Relaxed surfaces of CrTiMoO6 (P-421m)

Miller indices refer to the conventional cell with roughly a = 4.6 Å, c = 9.1 Å. A slab's termination, or an adsorbate's site, needn't be the most stable one. Unless it was free, the lattice is the bulk crystal's, which may come from another functional.

A (110) slab (12 Cr, 12 Mo, 72 O and 12 Ti atoms), relaxed in r2SCAN+U:
108
Lattice="6.4577 0 0 0 18.2382 0 0 0 23.774" pbc="T T F"
O 4.826 6.831 7.298
O 4.827 15.951 7.297
O 4.856 3.719 7.363
O 4.854 12.838 7.368
O 4.828 0.625 7.549
O 4.825 9.742 7.551
O 0.415 2.278 8.448
Ti 4.864 5.063 8.437
Mo 4.872 8.174 8.429
O 0.419 11.397 8.44
Ti 4.862 14.181 8.446
Mo 4.866 17.293 8.428
O 0.387 5.277 8.457
O 2.856 5.272 8.482
O 2.805 8.325 8.474
O 0.386 14.394 8.461
O 2.854 14.39 8.476
O 2.805 17.442 8.468
Cr 4.864 2.263 8.639
O 2.887 2.384 8.599
O 0.338 8.259 8.564
Cr 4.864 11.383 8.642
O 2.89 11.502 8.61
O 0.336 17.377 8.566
Cr 1.605 6.759 8.711
Cr 1.604 15.88 8.709
Mo 1.63 0.784 8.756
Ti 1.658 3.838 8.809
Mo 1.635 9.905 8.758
Ti 1.654 12.959 8.805
O 4.893 3.841 9.903
O 4.773 7.013 9.907
O 4.893 12.961 9.906
O 4.769 16.13 9.905
O 4.838 0.721 10.024
O 4.844 9.841 10.024
O 1.578 0.805 10.638
O 1.584 3.857 10.624
O 1.609 6.818 10.6
O 1.568 9.925 10.641
O 1.58 12.975 10.623
O 1.612 15.938 10.599
Mo 4.833 0.954 11.886
Cr 1.625 2.352 11.886
O 3.572 2.425 11.888
O 6.114 2.404 11.887
Ti 4.86 3.986 11.884
Ti 1.601 5.349 11.888
O 3.544 5.38 11.886
O 6.109 5.423 11.886
Cr 4.796 6.924 11.887
Mo 1.582 8.323 11.888
O 3.474 8.42 11.886
O 6.151 8.389 11.892
Mo 4.832 10.072 11.886
Cr 1.619 11.473 11.888
O 3.569 11.542 11.886
O 6.113 11.525 11.889
Ti 4.847 13.106 11.897
Ti 1.586 14.462 11.882
O 3.542 14.5 11.886
O 6.107 14.546 11.885
Cr 4.794 16.043 11.887
Mo 1.583 17.436 11.888
O 3.472 17.544 11.888
O 6.152 17.513 11.886
O 1.576 0.805 13.136
O 1.582 3.858 13.15
O 1.579 9.924 13.137
O 1.583 12.978 13.15
O 1.612 6.819 13.176
O 1.611 15.936 13.173
O 4.839 0.721 13.752
O 4.84 9.842 13.751
O 4.895 3.842 13.868
O 4.773 7.007 13.873
O 4.89 12.963 13.868
O 4.771 16.131 13.869
Mo 1.633 0.788 15.017
Ti 1.658 3.841 14.966
Mo 1.635 9.906 15.02
Ti 1.655 12.96 14.967
Cr 4.865 2.266 15.132
Cr 1.606 6.762 15.065
Cr 4.864 11.384 15.135
Cr 1.605 15.883 15.062
O 2.889 2.387 15.173
O 0.338 8.262 15.208
O 2.89 11.507 15.17
O 0.337 17.38 15.205
O 0.418 2.28 15.329
Ti 4.864 5.066 15.33
O 0.388 5.279 15.318
O 2.856 5.274 15.294
Mo 4.871 8.178 15.348
O 2.805 8.326 15.305
O 0.417 11.4 15.33
Ti 4.861 14.19 15.338
O 0.386 14.398 15.312
O 2.855 14.393 15.297
Mo 4.87 17.298 15.344
O 2.806 17.445 15.306
O 4.829 0.628 16.223
O 4.827 9.748 16.227
O 4.857 3.723 16.405
O 4.856 12.842 16.407
O 4.827 6.838 16.48
O 4.828 15.954 16.475

A (110) slab (12 Cr, 12 Mo, 72 O and 12 Ti atoms), relaxed in r2SCAN+U:
108
Lattice="6.4577 0 0 0 18.2382 0 0 0 23.774" pbc="T T F"
O 4.846 6.832 6.049
O 4.853 15.95 6.048
O 4.815 3.719 6.114
O 4.822 12.839 6.117
O 4.848 0.624 6.299
O 4.844 9.744 6.301
O 2.8 2.28 7.198
Ti 4.802 5.064 7.188
O 0.355 5.273 7.229
O 2.824 5.278 7.209
Mo 4.801 8.175 7.18
O 0.407 8.325 7.221
O 2.803 11.396 7.198
Ti 4.812 14.183 7.19
O 0.365 14.393 7.235
O 2.833 14.394 7.205
Mo 4.808 17.293 7.178
O 0.411 17.441 7.225
O 0.327 2.383 7.347
O 2.876 8.257 7.316
O 2.881 17.379 7.311
Cr 4.808 2.263 7.39
Cr 4.811 11.382 7.393
O 0.33 11.505 7.351
Mo 1.586 0.786 7.507
Cr 1.605 6.761 7.463
Mo 1.584 9.905 7.506
Cr 1.617 15.88 7.462
Ti 1.551 3.84 7.556
Ti 1.56 12.959 7.558
O 4.781 3.842 8.654
O 4.894 7.014 8.658
O 4.792 12.962 8.656
O 4.897 16.132 8.656
O 4.836 0.724 8.773
O 4.83 9.843 8.775
O 1.642 0.805 9.388
O 1.618 3.858 9.374
O 1.582 6.819 9.351
O 1.637 9.924 9.39
O 1.65 12.976 9.375
O 1.628 15.936 9.351
Mo 4.839 0.954 10.637
Cr 1.586 2.352 10.636
O 3.555 2.401 10.635
O 6.098 2.43 10.638
Ti 4.804 3.987 10.636
Ti 1.596 5.343 10.638
O 3.545 5.417 10.618
Cr 4.836 6.925 10.64
Mo 1.612 8.318 10.637
O 3.5 8.41 10.635
O 6.178 8.409 10.644
Mo 4.847 10.072 10.639
Cr 1.622 11.472 10.638
O 6.123 11.531 10.621
Ti 4.855 13.105 10.638
Ti 1.634 14.461 10.639
O 6.15 14.513 10.616
Cr 4.883 16.043 10.638
Mo 1.637 17.436 10.637
O 3.528 17.514 10.643
O 6.207 17.542 10.631
O 6.11 5.391 10.656
O 3.579 11.538 10.656
O 3.584 14.532 10.661
O 1.639 0.805 11.884
O 1.627 3.857 11.9
O 1.62 6.818 11.925
O 1.594 9.924 11.884
O 1.609 12.976 11.902
O 1.617 15.937 11.925
O 4.847 0.724 12.501
O 4.847 9.843 12.503
O 4.757 3.843 12.619
O 4.764 7.011 12.621
O 4.922 12.962 12.621
O 4.938 16.131 12.62
Ti 1.535 3.843 13.717
Ti 1.701 12.961 13.718
Mo 1.595 0.786 13.766
Cr 1.588 6.763 13.813
Mo 1.639 9.906 13.768
Cr 1.648 15.882 13.813
Cr 4.806 2.265 13.884
O 0.326 2.38 13.924
Cr 4.885 11.384 13.885
O 2.908 11.499 13.932
O 2.906 17.387 13.95
O 0.332 5.278 14.015
O 0.331 8.267 13.952
O 2.902 14.397 14.018
O 2.799 2.282 14.078
Ti 4.773 5.067 14.083
O 2.8 5.275 14.094
Mo 4.865 8.176 14.098
O 2.8 8.317 14.063
O 0.434 11.401 14.076
Ti 4.919 14.185 14.085
O 0.434 14.393 14.092
Mo 4.829 17.295 14.097
O 0.436 17.436 14.066
O 4.862 0.626 14.975
O 4.832 9.745 14.977
O 4.811 3.722 15.157
O 4.818 6.833 15.228
O 4.883 12.842 15.159
O 4.873 15.952 15.227

A (110) slab with O added as an adsorbate (12 Cr, 12 Mo, 73 O and 12 Ti atoms, net moment 2 μB), relaxed in r2SCAN+U with the first 36 atoms held:
109
Lattice="6.4577 0 0 0 18.2382 0 0 0 23.774" pbc="T T F"
O 4.846 6.832 6.049
O 4.853 15.95 6.048
O 4.815 3.719 6.114
O 4.822 12.839 6.117
O 4.848 0.624 6.299
O 4.844 9.744 6.301
O 2.8 2.28 7.198
Ti 4.802 5.064 7.188
O 0.355 5.273 7.229
O 2.824 5.278 7.209
Mo 4.801 8.175 7.18
O 0.407 8.325 7.221
O 2.803 11.396 7.198
Ti 4.812 14.183 7.19
O 0.365 14.393 7.235
O 2.833 14.394 7.205
Mo 4.808 17.293 7.178
O 0.411 17.441 7.225
O 0.327 2.383 7.347
O 2.876 8.257 7.316
O 2.881 17.379 7.311
Cr 4.808 2.263 7.39
Cr 4.811 11.382 7.393
O 0.33 11.505 7.351
Mo 1.586 0.786 7.507
Cr 1.605 6.761 7.463
Mo 1.584 9.905 7.506
Cr 1.617 15.88 7.462
Ti 1.551 3.84 7.556
Ti 1.56 12.959 7.558
O 4.781 3.842 8.654
O 4.894 7.014 8.658
O 4.792 12.962 8.656
O 4.897 16.132 8.656
O 4.836 0.724 8.773
O 4.83 9.843 8.775
O 1.617 15.942 9.349
O 1.637 0.811 9.392
O 1.623 3.868 9.374
O 1.59 6.832 9.351
O 1.635 9.949 9.394
O 1.64 12.969 9.379
Mo 4.837 0.959 10.635
Cr 1.586 2.373 10.643
O 3.557 2.404 10.643
O 6.096 2.429 10.644
Ti 4.809 4.003 10.63
Ti 1.605 5.42 10.579
O 3.558 5.421 10.633
Cr 4.857 6.93 10.616
O 3.517 8.383 10.625
O 6.177 8.403 10.634
Mo 4.85 10.054 10.626
O 6.107 11.527 10.641
Ti 4.809 13.087 10.614
Ti 1.6 14.464 10.595
O 3.571 14.527 10.645
O 6.138 14.498 10.623
Cr 4.873 16.037 10.637
Mo 1.631 17.45 10.646
O 3.522 17.51 10.642
O 6.201 17.534 10.636
O 6.115 5.385 10.651
Mo 1.626 8.428 10.748
Cr 1.6 11.435 10.684
O 3.572 11.522 10.654
O 1.634 0.812 11.889
O 1.627 3.879 11.899
O 1.61 6.853 11.938
O 1.612 9.921 11.922
O 1.62 12.979 11.917
O 1.611 15.933 11.92
O 4.842 0.712 12.504
O 4.833 9.837 12.506
O 4.769 3.85 12.627
O 4.831 7.046 12.605
O 4.848 12.95 12.614
O 4.914 16.111 12.617
Ti 1.543 3.864 13.691
Ti 1.627 12.965 13.694
Mo 1.589 0.796 13.771
Cr 1.594 6.787 13.799
Cr 4.843 11.359 13.841
Cr 1.626 15.883 13.801
Cr 4.808 2.271 13.879
O 0.329 2.393 13.926
O 0.343 5.312 14.02
O 0.379 8.384 13.966
O 2.824 8.376 13.97
O 0.379 11.341 13.96
O 2.847 11.34 13.967
O 0.401 14.355 14.049
O 2.854 14.359 14.028
O 2.888 17.374 13.953
O 2.799 2.288 14.064
Ti 4.787 5.076 14.074
O 2.812 5.314 14.071
Mo 4.832 8.214 14.061
Ti 4.86 14.17 14.066
Mo 4.816 17.291 14.088
O 0.421 17.431 14.055
Mo 1.609 9.925 14.289
O 4.85 0.618 14.968
O 4.835 9.767 14.972
O 4.848 12.813 15.127
O 4.809 3.735 15.151
O 4.827 6.881 15.197
O 4.859 15.933 15.208
O 1.603 9.874 15.957

A (110) slab with O added as an adsorbate (12 Cr, 12 Mo, 73 O and 12 Ti atoms), relaxed in r2SCAN+U with the first 36 atoms held:
109
Lattice="6.4577 0 0 0 18.2382 0 0 0 23.774" pbc="T T F"
O 4.846 6.832 6.049
O 4.853 15.95 6.048
O 4.815 3.719 6.114
O 4.822 12.839 6.117
O 4.848 0.624 6.299
O 4.844 9.744 6.301
O 2.8 2.28 7.198
Ti 4.802 5.064 7.188
O 0.355 5.273 7.229
O 2.824 5.278 7.209
Mo 4.801 8.175 7.18
O 0.407 8.325 7.221
O 2.803 11.396 7.198
Ti 4.812 14.183 7.19
O 0.365 14.393 7.235
O 2.833 14.394 7.205
Mo 4.808 17.293 7.178
O 0.411 17.441 7.225
O 0.327 2.383 7.347
O 2.876 8.257 7.316
O 2.881 17.379 7.311
Cr 4.808 2.263 7.39
Cr 4.811 11.382 7.393
O 0.33 11.505 7.351
Mo 1.586 0.786 7.507
Cr 1.605 6.761 7.463
Mo 1.584 9.905 7.506
Cr 1.617 15.88 7.462
Ti 1.551 3.84 7.556
Ti 1.56 12.959 7.558
O 4.781 3.842 8.654
O 4.894 7.014 8.658
O 4.792 12.962 8.656
O 4.897 16.132 8.656
O 4.836 0.724 8.773
O 4.83 9.843 8.775
O 1.601 6.82 9.348
O 1.608 15.919 9.343
O 1.641 0.8 9.385
O 1.632 3.873 9.372
O 1.637 9.947 9.397
O 1.634 12.972 9.379
Mo 4.843 0.967 10.629
Cr 1.603 2.388 10.601
O 3.562 2.405 10.641
O 6.113 2.418 10.625
Ti 4.827 4.01 10.632
Ti 1.613 5.447 10.587
O 6.125 5.378 10.645
Cr 4.86 6.925 10.626
O 3.52 8.371 10.634
O 6.182 8.389 10.636
Mo 4.846 10.054 10.641
O 6.105 11.538 10.639
Ti 4.818 13.077 10.633
O 3.565 14.543 10.642
O 6.13 14.523 10.64
Cr 4.859 16.038 10.64
Mo 1.625 17.374 10.582
O 3.498 17.552 10.645
O 6.211 17.565 10.64
O 3.565 5.402 10.65
Cr 1.601 11.435 10.685
O 3.57 11.529 10.653
Ti 1.605 14.399 10.66
Mo 1.626 8.442 10.759
O 1.614 0.838 11.887
O 1.616 3.852 11.905
O 1.616 6.843 11.942
O 1.611 9.923 11.924
O 1.618 12.972 11.914
O 1.62 15.934 11.917
O 4.848 0.726 12.511
O 4.843 9.839 12.495
O 4.838 3.812 12.63
O 4.849 6.992 12.609
O 4.839 12.971 12.618
O 4.851 16.178 12.616
Mo 1.616 0.788 13.664
Ti 1.617 3.887 13.693
Ti 1.616 12.906 13.732
Cr 1.617 6.799 13.809
Cr 1.617 15.865 13.815
Cr 4.844 2.243 13.892
Cr 4.844 11.371 13.868
O 0.398 2.245 14.014
O 2.834 2.244 14.017
O 0.382 5.259 14.036
O 2.85 5.26 14.039
O 0.372 8.298 13.977
O 2.86 8.3 13.976
O 0.377 11.458 13.976
O 2.854 11.457 13.979
O 0.405 17.472 14.013
O 2.829 17.472 14.008
Ti 4.845 5.057 14.081
Mo 4.845 8.167 14.076
Ti 4.845 14.172 14.083
O 0.383 14.407 14.055
O 2.849 14.407 14.058
Mo 4.846 17.322 14.1
Mo 1.615 9.9 14.35
O 4.845 0.632 15.004
O 4.846 9.737 14.954
O 4.846 3.703 15.152
O 4.844 6.81 15.202
O 4.846 12.837 15.153
O 4.844 15.99 15.226
O 1.614 9.86 16.009

A (110) slab (12 Cr, 12 Mo, 72 O and 12 Ti atoms, net moment 2 μB), relaxed in r2SCAN+U with the first 36 atoms held:
108
Lattice="6.4577 0 0 0 18.2382 0 0 0 23.774" pbc="T T F"
O 4.846 6.832 6.049
O 4.853 15.95 6.048
O 4.815 3.719 6.114
O 4.822 12.839 6.117
O 4.848 0.624 6.299
O 4.844 9.744 6.301
O 2.8 2.28 7.198
Ti 4.802 5.064 7.188
O 0.355 5.273 7.229
O 2.824 5.278 7.209
Mo 4.801 8.175 7.18
O 0.407 8.325 7.221
O 2.803 11.396 7.198
Ti 4.812 14.183 7.19
O 0.365 14.393 7.235
O 2.833 14.394 7.205
Mo 4.808 17.293 7.178
O 0.411 17.441 7.225
O 0.327 2.383 7.347
O 2.876 8.257 7.316
O 2.881 17.379 7.311
Cr 4.808 2.263 7.39
Cr 4.811 11.382 7.393
O 0.33 11.505 7.351
Mo 1.586 0.786 7.507
Cr 1.605 6.761 7.463
Mo 1.584 9.905 7.506
Cr 1.617 15.88 7.462
Ti 1.551 3.84 7.556
Ti 1.56 12.959 7.558
O 4.781 3.842 8.654
O 4.894 7.014 8.658
O 4.792 12.962 8.656
O 4.897 16.132 8.656
O 4.836 0.724 8.773
O 4.83 9.843 8.775
O 1.608 15.918 9.343
O 1.642 0.798 9.383
O 1.632 3.866 9.371
O 1.601 6.819 9.351
O 1.635 9.937 9.395
O 1.635 12.973 9.38
Mo 4.843 0.965 10.629
Cr 1.603 2.38 10.597
O 3.561 2.403 10.637
O 6.114 2.416 10.621
Ti 4.827 4.003 10.638
Ti 1.613 5.412 10.607
O 3.562 5.398 10.647
O 6.128 5.374 10.642
Cr 4.859 6.922 10.638
O 3.524 8.377 10.642
O 6.179 8.392 10.644
Mo 4.845 10.059 10.648
O 6.108 11.543 10.639
Ti 4.823 13.088 10.645
O 3.566 14.548 10.642
O 6.13 14.528 10.641
Cr 4.86 16.042 10.641
Mo 1.626 17.372 10.577
O 3.499 17.553 10.644
O 6.211 17.566 10.639
Mo 1.625 8.385 10.7
Cr 1.603 11.457 10.665
O 3.569 11.534 10.653
Ti 1.609 14.401 10.679
O 1.614 0.836 11.883
O 1.616 3.844 11.9
O 1.616 6.821 11.935
O 1.616 9.916 11.9
O 1.619 12.975 11.912
O 1.62 15.94 11.918
O 4.848 0.73 12.511
O 4.843 9.847 12.499
O 4.838 3.808 12.625
O 4.849 6.962 12.623
O 4.839 12.991 12.622
O 4.852 16.188 12.621
Mo 1.616 0.789 13.659
Ti 1.617 3.87 13.697
Cr 1.616 6.766 13.814
Ti 1.617 12.924 13.758
Cr 1.617 15.882 13.819
Cr 4.845 2.244 13.892
Mo 1.615 9.9 13.895
Cr 4.844 11.405 13.89
O 0.397 2.242 14.016
O 2.835 2.242 14.019
O 0.382 5.231 14.043
O 2.849 5.232 14.045
O 0.356 8.226 14.017
O 2.876 8.226 14.017
O 0.358 11.541 13.999
O 2.873 11.541 14.007
O 0.404 17.486 14.015
O 2.831 17.486 14.01
Ti 4.845 5.054 14.088
Mo 4.845 8.14 14.103
Ti 4.845 14.199 14.088
O 0.378 14.448 14.067
O 2.856 14.448 14.069
Mo 4.846 17.334 14.104
O 4.846 0.643 15.01
O 4.846 9.73 14.956
O 4.846 3.695 15.156
O 4.845 6.77 15.225
O 4.847 12.872 15.172
O 4.845 16.012 15.239
